Relaxed structures from a DFT study of Rh(EtCp)(cod) adsorbed on Rh(111)

They can include metastable forms and reference structures, such as a clean host or a free molecule. Learned potentials proposed many of the starting structures, and made any amorphous part.

A slab (C15H21Rh101), relaxed in rev-vdW-DF2 with the first 50 atoms held:
137
Lattice="13.4753 0 0 -6.7377 11.67 0 0 0 27.5" pbc="T T F"
Rh 0 1.556 6
Rh 2.695 1.556 6
Rh 5.39 1.556 6
Rh 8.085 1.556 6
Rh 10.78 1.556 6
Rh -1.347 3.89 6
Rh 1.348 3.89 6
Rh 4.043 3.89 6
Rh 6.738 3.89 6
Rh 9.433 3.89 6
Rh -2.695 6.224 6
Rh 0 6.224 6
Rh 2.695 6.224 6
Rh 5.39 6.224 6
Rh 8.085 6.224 6
Rh -4.043 8.558 6
Rh -1.347 8.558 6
Rh 1.348 8.558 6
Rh 4.043 8.558 6
Rh 6.738 8.558 6
Rh -5.39 10.892 6
Rh -2.695 10.892 6
Rh 0 10.892 6
Rh 2.695 10.892 6
Rh 5.39 10.892 6
Rh 1.348 0.778 8.2
Rh 4.043 0.778 8.2
Rh 6.738 0.778 8.2
Rh 9.433 0.778 8.2
Rh 12.128 0.778 8.2
Rh 0 3.112 8.2
Rh 2.695 3.112 8.2
Rh 5.39 3.112 8.2
Rh 8.085 3.112 8.2
Rh 10.78 3.112 8.2
Rh -1.347 5.446 8.2
Rh 1.348 5.446 8.2
Rh 4.043 5.446 8.2
Rh 6.738 5.446 8.2
Rh 9.433 5.446 8.2
Rh -2.695 7.78 8.2
Rh 0 7.78 8.2
Rh 2.695 7.78 8.2
Rh 5.39 7.78 8.2
Rh 8.085 7.78 8.2
Rh -4.043 10.114 8.2
Rh -1.347 10.114 8.2
Rh 1.348 10.114 8.2
Rh 4.043 10.114 8.2
Rh 6.738 10.114 8.2
Rh 10.778 -0.001 10.356
Rh 13.474 0 10.357
Rh -1.349 2.337 10.355
Rh 1.346 2.337 10.357
Rh 4.042 2.333 10.359
Rh 6.737 2.334 10.361
Rh 9.432 2.338 10.359
Rh -2.693 4.682 10.375
Rh -0.002 4.682 10.382
Rh 2.694 4.669 10.355
Rh 5.391 4.669 10.36
Rh 8.087 4.67 10.357
Rh -4.031 6.998 10.37
Rh -1.339 6.996 10.381
Rh 1.343 7 10.369
Rh 4.042 7.002 10.357
Rh 6.741 7.003 10.36
Rh -5.389 9.334 10.358
Rh -2.683 9.326 10.371
Rh -0.008 9.329 10.368
Rh 2.683 9.33 10.367
Rh 5.387 9.336 10.358
Rh -4.043 11.667 10.359
Rh -1.349 11.666 10.358
Rh 1.345 11.668 10.358
Rh 0.003 1.547 12.528
Rh 10.778 1.546 12.525
Rh 2.695 1.554 12.53
Rh 5.391 1.558 12.53
Rh 8.087 1.555 12.531
Rh -1.348 3.856 12.52
Rh 1.368 3.872 12.524
Rh 4.049 3.886 12.529
Rh 6.736 3.888 12.53
Rh 9.415 3.883 12.527
Rh 2.719 6.217 12.522
Rh 5.393 6.224 12.53
Rh 8.073 6.219 12.53
Rh -4.078 8.574 12.515
Rh 1.376 8.579 12.526
Rh 4.049 8.558 12.531
Rh 6.729 8.56 12.529
Rh -5.396 10.896 12.528
Rh -2.7 10.912 12.526
Rh 0.001 10.914 12.525
Rh 2.7 10.899 12.531
Rh 5.39 10.892 12.53
Rh -2.721 6.234 12.627
Rh 0.026 6.193 12.608
Rh -1.377 8.572 12.589
H -1.442 3.714 14.601
C -1.616 8.087 14.702
C -0.064 6.303 14.929
C -2.357 6.819 14.864
C -0.194 7.751 14.862
H 0.631 8.471 14.873
H -2.041 9.051 14.998
H 9.648 4.322 15.158
C -1.396 5.777 15.197
H 0.862 5.779 15.17
H -3.404 6.793 15.174
C -1.679 4.342 15.511
C 10.371 4.024 15.939
H 10.252 2.943 16.095
H -0.944 3.987 16.253
H 10.096 4.539 16.872
Rh -0.989 7.254 16.856
H 1.332 8.482 17.323
H -0.634 9.871 17.349
H -3.26 6.39 17.976
C 0.527 8.194 18.011
C -0.617 9.023 18.044
H -1.301 5.047 18.346
C -2.392 6.893 18.419
C -1.237 6.101 18.638
H -3.546 8.664 18.597
H 1.739 6.606 18.728
C 0.963 7.275 19.132
C -2.731 8.173 19.151
C -1.537 9.141 19.248
H -1.91 10.173 19.318
C -0.192 6.423 19.697
H 1.451 7.856 19.939
H 0.217 5.483 20.098
H -3.137 7.949 20.157
H -0.963 8.962 20.17
H -0.671 6.932 20.546

A slab (C15H21Rh101), relaxed in rev-vdW-DF2 with the first 50 atoms held:
137
Lattice="13.4753 0 0 -6.7377 11.67 0 0 0 27.5" pbc="T T F"
Rh 0 1.556 6
Rh 2.695 1.556 6
Rh 5.39 1.556 6
Rh 8.085 1.556 6
Rh 10.78 1.556 6
Rh -1.347 3.89 6
Rh 1.348 3.89 6
Rh 4.043 3.89 6
Rh 6.738 3.89 6
Rh 9.433 3.89 6
Rh -2.695 6.224 6
Rh 0 6.224 6
Rh 2.695 6.224 6
Rh 5.39 6.224 6
Rh 8.085 6.224 6
Rh -4.043 8.558 6
Rh -1.347 8.558 6
Rh 1.348 8.558 6
Rh 4.043 8.558 6
Rh 6.738 8.558 6
Rh -5.39 10.892 6
Rh -2.695 10.892 6
Rh 0 10.892 6
Rh 2.695 10.892 6
Rh 5.39 10.892 6
Rh 1.348 0.778 8.2
Rh 4.043 0.778 8.2
Rh 6.738 0.778 8.2
Rh 9.433 0.778 8.2
Rh 12.128 0.778 8.2
Rh 0 3.112 8.2
Rh 2.695 3.112 8.2
Rh 5.39 3.112 8.2
Rh 8.085 3.112 8.2
Rh 10.78 3.112 8.2
Rh -1.347 5.446 8.2
Rh 1.348 5.446 8.2
Rh 4.043 5.446 8.2
Rh 6.738 5.446 8.2
Rh 9.433 5.446 8.2
Rh -2.695 7.78 8.2
Rh 0 7.78 8.2
Rh 2.695 7.78 8.2
Rh 5.39 7.78 8.2
Rh 8.085 7.78 8.2
Rh -4.043 10.114 8.2
Rh -1.347 10.114 8.2
Rh 1.348 10.114 8.2
Rh 4.043 10.114 8.2
Rh 6.738 10.114 8.2
Rh -0.001 0 10.359
Rh 2.695 0 10.361
Rh 5.391 0 10.358
Rh 8.088 0.002 10.358
Rh 10.781 0.001 10.358
Rh -1.35 2.339 10.36
Rh 1.347 2.334 10.359
Rh 4.043 2.334 10.361
Rh 6.74 2.334 10.357
Rh 9.433 2.345 10.377
Rh -0.008 4.665 10.363
Rh 2.694 4.668 10.359
Rh 5.392 4.668 10.358
Rh 8.091 4.663 10.367
Rh 10.772 4.676 10.38
Rh -4.039 7.001 10.364
Rh -1.358 6.994 10.383
Rh 1.348 7.001 10.357
Rh 4.045 7.002 10.359
Rh 6.752 6.993 10.377
Rh -5.391 9.336 10.358
Rh -2.694 9.335 10.355
Rh -0.001 9.333 10.358
Rh 2.696 9.336 10.359
Rh 5.391 9.334 10.36
Rh 0.008 1.549 12.53
Rh 8.077 1.539 12.528
Rh 10.79 1.529 12.524
Rh 2.698 1.554 12.53
Rh 5.39 1.551 12.531
Rh -1.327 3.87 12.535
Rh 1.36 3.883 12.527
Rh 4.043 3.888 12.532
Rh 6.715 3.874 12.52
Rh 0.027 6.23 12.525
Rh 2.702 6.224 12.531
Rh 5.383 6.222 12.532
Rh 8.063 6.235 12.544
Rh -4.044 8.588 12.518
Rh -1.337 8.581 12.529
Rh 1.355 8.56 12.53
Rh 4.044 8.556 12.531
Rh 6.736 8.565 12.532
Rh -5.39 10.895 12.531
Rh -2.691 10.897 12.53
Rh 0.005 10.891 12.53
Rh 2.698 10.886 12.531
Rh 5.393 10.886 12.531
Rh 9.44 3.86 12.6
Rh -2.673 6.256 12.605
H 8.292 5.98 14.732
C 9.564 4.075 14.813
C 9.291 5.514 14.775
H -0.015 6.021 14.754
C -2.914 6.226 14.889
H 8.806 3.314 15.022
H -2.829 7.298 15.081
C 10.952 3.956 15.239
C -1.918 5.249 15.305
H 0.414 3.632 15.354
H 11.453 3.013 15.454
C -0.504 5.579 15.662
C 0.335 4.401 16.141
H 1.356 4.731 16.38
H -0.501 6.404 16.395
Rh 9.904 5.131 16.891
H -0.094 3.93 17.04
H 8.174 7.166 17.084
H 7.268 4.947 17.273
C 8.594 6.521 17.866
C 8.049 5.225 17.99
H 11.215 3.245 18.265
H -1.434 5.495 18.447
H -3.628 8.116 18.486
C 10.497 4.01 18.586
C -2.487 5.338 18.707
H 9.018 2.508 18.837
C -4.132 7.256 18.954
C 9.293 3.459 19.319
C 8.083 4.412 19.275
H 7.155 3.826 19.352
C -3.079 6.374 19.654
H 8.635 7.682 19.691
H -2.271 7.014 20.04
H 8.087 5.091 20.14
H 9.555 3.207 20.365
H 9.964 5.87 20.531

A slab (C15H21Rh101), relaxed in rev-vdW-DF2 with the first 50 atoms held:
137
Lattice="13.4753 0 0 -6.7377 11.67 0 0 0 27.5" pbc="T T F"
Rh 0 1.556 6
Rh 2.695 1.556 6
Rh 5.39 1.556 6
Rh 8.085 1.556 6
Rh 10.78 1.556 6
Rh -1.347 3.89 6
Rh 1.348 3.89 6
Rh 4.043 3.89 6
Rh 6.738 3.89 6
Rh 9.433 3.89 6
Rh -2.695 6.224 6
Rh 0 6.224 6
Rh 2.695 6.224 6
Rh 5.39 6.224 6
Rh 8.085 6.224 6
Rh -4.043 8.558 6
Rh -1.347 8.558 6
Rh 1.348 8.558 6
Rh 4.043 8.558 6
Rh 6.738 8.558 6
Rh -5.39 10.892 6
Rh -2.695 10.892 6
Rh 0 10.892 6
Rh 2.695 10.892 6
Rh 5.39 10.892 6
Rh 1.348 0.778 8.2
Rh 4.043 0.778 8.2
Rh 6.738 0.778 8.2
Rh 9.433 0.778 8.2
Rh 12.128 0.778 8.2
Rh 0 3.112 8.2
Rh 2.695 3.112 8.2
Rh 5.39 3.112 8.2
Rh 8.085 3.112 8.2
Rh 10.78 3.112 8.2
Rh -1.347 5.446 8.2
Rh 1.348 5.446 8.2
Rh 4.043 5.446 8.2
Rh 6.738 5.446 8.2
Rh 9.433 5.446 8.2
Rh -2.695 7.78 8.2
Rh 0 7.78 8.2
Rh 2.695 7.78 8.2
Rh 5.39 7.78 8.2
Rh 8.085 7.78 8.2
Rh -4.043 10.114 8.2
Rh -1.347 10.114 8.2
Rh 1.348 10.114 8.2
Rh 4.043 10.114 8.2
Rh 6.738 10.114 8.2
Rh 0 0 10.36
Rh 5.4 0.009 10.381
Rh 10.779 0 10.357
Rh 1.346 2.334 10.358
Rh 4.052 2.326 10.379
Rh 6.737 2.333 10.366
Rh 9.417 2.324 10.378
Rh 12.124 2.334 10.359
Rh -0.002 4.668 10.359
Rh 2.694 4.666 10.359
Rh 5.388 4.667 10.355
Rh 8.085 4.668 10.357
Rh 10.778 4.666 10.359
Rh -4.042 7.003 10.358
Rh -1.348 7.003 10.359
Rh 1.345 7.004 10.358
Rh 4.042 7.002 10.359
Rh 6.738 7.002 10.361
Rh -5.389 9.336 10.36
Rh -2.692 9.341 10.358
Rh -0.001 9.348 10.378
Rh 2.693 9.336 10.357
Rh 5.39 9.336 10.361
Rh -4.036 11.668 10.361
Rh 1.343 11.667 10.368
Rh -0.003 1.556 12.531
Rh 2.675 1.556 12.523
Rh 10.794 1.555 12.531
Rh -1.344 3.889 12.531
Rh 1.345 3.892 12.53
Rh 4.035 3.909 12.528
Rh 6.745 3.926 12.515
Rh 9.441 3.898 12.533
Rh -2.694 6.218 12.531
Rh 0.001 6.219 12.531
Rh 2.694 6.224 12.53
Rh 5.39 6.229 12.531
Rh 8.09 6.228 12.531
Rh -1.356 8.535 12.527
Rh 1.357 8.543 12.526
Rh -4.044 8.552 12.531
Rh 4.047 8.553 12.531
Rh 6.739 8.556 12.53
Rh -5.398 10.886 12.528
Rh -2.716 10.871 12.53
Rh 2.723 10.875 12.516
Rh 5.394 10.89 12.532
Rh 5.372 1.591 12.604
Rh 8.11 1.563 12.562
Rh -0.008 10.863 12.602
C 7.062 0.902 14.735
H 8.094 1.305 14.697
H 2.764 1.078 14.77
C -0.04 11.153 14.818
C 5.846 1.696 14.877
H 5.842 2.775 15.03
H 0.678 10.352 15.018
C 4.797 0.803 15.319
C -1.413 11.141 15.314
H 3.556 3.358 15.405
H -1.987 10.242 15.54
C 3.403 1.204 15.682
C 3.263 2.636 16.186
H 2.994 0.476 16.403
H 2.217 2.851 16.445
Rh 6.496 0.553 16.884
H 9.158 0.857 16.937
H 3.89 2.813 17.074
H 7.838 2.81 17.417
C 8.436 0.782 17.76
C 7.677 1.934 18.056
H 2.363 10.473 18.135
H -1.042 10.097 18.278
H 4.295 0.38 18.394
C -0.563 11.026 18.608
C 5.35 0.514 18.663
C 1.959 11.312 18.721
H 4.947 2.53 19.199
C 7.078 2.217 19.425
H 2.751 11.591 19.443
C 5.622 1.725 19.53
C 0.687 10.846 19.458
H 7.112 3.3 19.615
H 0.794 9.784 19.724
H 7.703 1.751 20.202
H 0.567 11.386 20.409
H 5.353 1.517 20.584

A slab (C15H21Rh101), relaxed in rev-vdW-DF2 with the first 50 atoms held:
137
Lattice="13.4753 0 0 -6.7377 11.67 0 0 0 27.5" pbc="T T F"
Rh 0 1.556 6
Rh 2.695 1.556 6
Rh 5.39 1.556 6
Rh 8.085 1.556 6
Rh 10.78 1.556 6
Rh -1.347 3.89 6
Rh 1.348 3.89 6
Rh 4.043 3.89 6
Rh 6.738 3.89 6
Rh 9.433 3.89 6
Rh -2.695 6.224 6
Rh 0 6.224 6
Rh 2.695 6.224 6
Rh 5.39 6.224 6
Rh 8.085 6.224 6
Rh -4.043 8.558 6
Rh -1.347 8.558 6
Rh 1.348 8.558 6
Rh 4.043 8.558 6
Rh 6.738 8.558 6
Rh -5.39 10.892 6
Rh -2.695 10.892 6
Rh 0 10.892 6
Rh 2.695 10.892 6
Rh 5.39 10.892 6
Rh 1.348 0.778 8.2
Rh 4.043 0.778 8.2
Rh 6.738 0.778 8.2
Rh 9.433 0.778 8.2
Rh 12.128 0.778 8.2
Rh 0 3.112 8.2
Rh 2.695 3.112 8.2
Rh 5.39 3.112 8.2
Rh 8.085 3.112 8.2
Rh 10.78 3.112 8.2
Rh -1.347 5.446 8.2
Rh 1.348 5.446 8.2
Rh 4.043 5.446 8.2
Rh 6.738 5.446 8.2
Rh 9.433 5.446 8.2
Rh -2.695 7.78 8.2
Rh 0 7.78 8.2
Rh 2.695 7.78 8.2
Rh 5.39 7.78 8.2
Rh 8.085 7.78 8.2
Rh -4.043 10.114 8.2
Rh -1.347 10.114 8.2
Rh 1.348 10.114 8.2
Rh 4.043 10.114 8.2
Rh 6.738 10.114 8.2
Rh 0.001 0 10.36
Rh 5.401 0.008 10.381
Rh 10.779 0.001 10.357
Rh 1.346 2.334 10.358
Rh 4.052 2.327 10.379
Rh 6.737 2.334 10.366
Rh 9.417 2.325 10.378
Rh 12.124 2.334 10.359
Rh -0.002 4.669 10.359
Rh 2.694 4.666 10.359
Rh 5.388 4.667 10.355
Rh 8.086 4.668 10.356
Rh 10.778 4.666 10.359
Rh -4.042 7.003 10.358
Rh -1.348 7.003 10.359
Rh 1.345 7.004 10.358
Rh 4.042 7.002 10.359
Rh 6.738 7.002 10.361
Rh -5.389 9.336 10.36
Rh -2.691 9.341 10.358
Rh 0 9.347 10.377
Rh 2.693 9.336 10.356
Rh 5.39 9.336 10.361
Rh -4.036 11.668 10.36
Rh 1.344 11.668 10.368
Rh -0.003 1.556 12.532
Rh 2.676 1.556 12.523
Rh 10.794 1.555 12.531
Rh -1.343 3.89 12.531
Rh 1.345 3.892 12.53
Rh 4.034 3.909 12.528
Rh 6.745 3.928 12.513
Rh 9.442 3.899 12.532
Rh -2.694 6.218 12.531
Rh 0.001 6.219 12.531
Rh 2.694 6.224 12.53
Rh 5.39 6.229 12.531
Rh 8.091 6.229 12.531
Rh -1.355 8.537 12.527
Rh 1.357 8.544 12.526
Rh -4.044 8.553 12.531
Rh 4.047 8.553 12.531
Rh 6.739 8.557 12.53
Rh -5.396 10.887 12.528
Rh -2.716 10.871 12.529
Rh 2.724 10.875 12.515
Rh 5.395 10.89 12.532
Rh 5.37 1.591 12.602
Rh 8.107 1.563 12.569
Rh -0.005 10.863 12.602
C 7.097 0.958 14.704
H 8.121 1.391 14.674
H 2.801 1.013 14.807
C 0.034 11.2 14.813
C 5.861 1.72 14.866
H 5.83 2.8 15.012
H 0.779 10.423 15.01
C 4.846 0.804 15.335
C -1.326 11.158 15.34
H 3.534 3.321 15.412
H -1.871 10.246 15.583
C 3.444 1.166 15.711
C 3.268 2.599 16.203
H 3.067 0.435 16.445
H 2.219 2.788 16.469
Rh 6.583 0.625 16.87
H 9.232 1.04 16.871
H 3.897 2.802 17.084
H 7.84 2.944 17.342
C 8.527 0.948 17.707
C 7.725 2.074 17.999
H 2.541 10.675 18.103
H -0.84 10.162 18.312
H 4.418 0.387 18.42
C -0.396 11.115 18.618
C 5.471 0.568 18.67
C 2.113 11.507 18.683
H 4.992 2.574 19.18
H 9.643 0.16 19.386
C 7.138 2.356 19.372
C 0.875 11.003 19.45
C 5.706 1.804 19.511
H 7.128 3.443 19.543
H 1.029 9.951 19.733
H 7.795 1.933 20.147
H 0.748 11.556 20.393
H 5.463 1.603 20.573
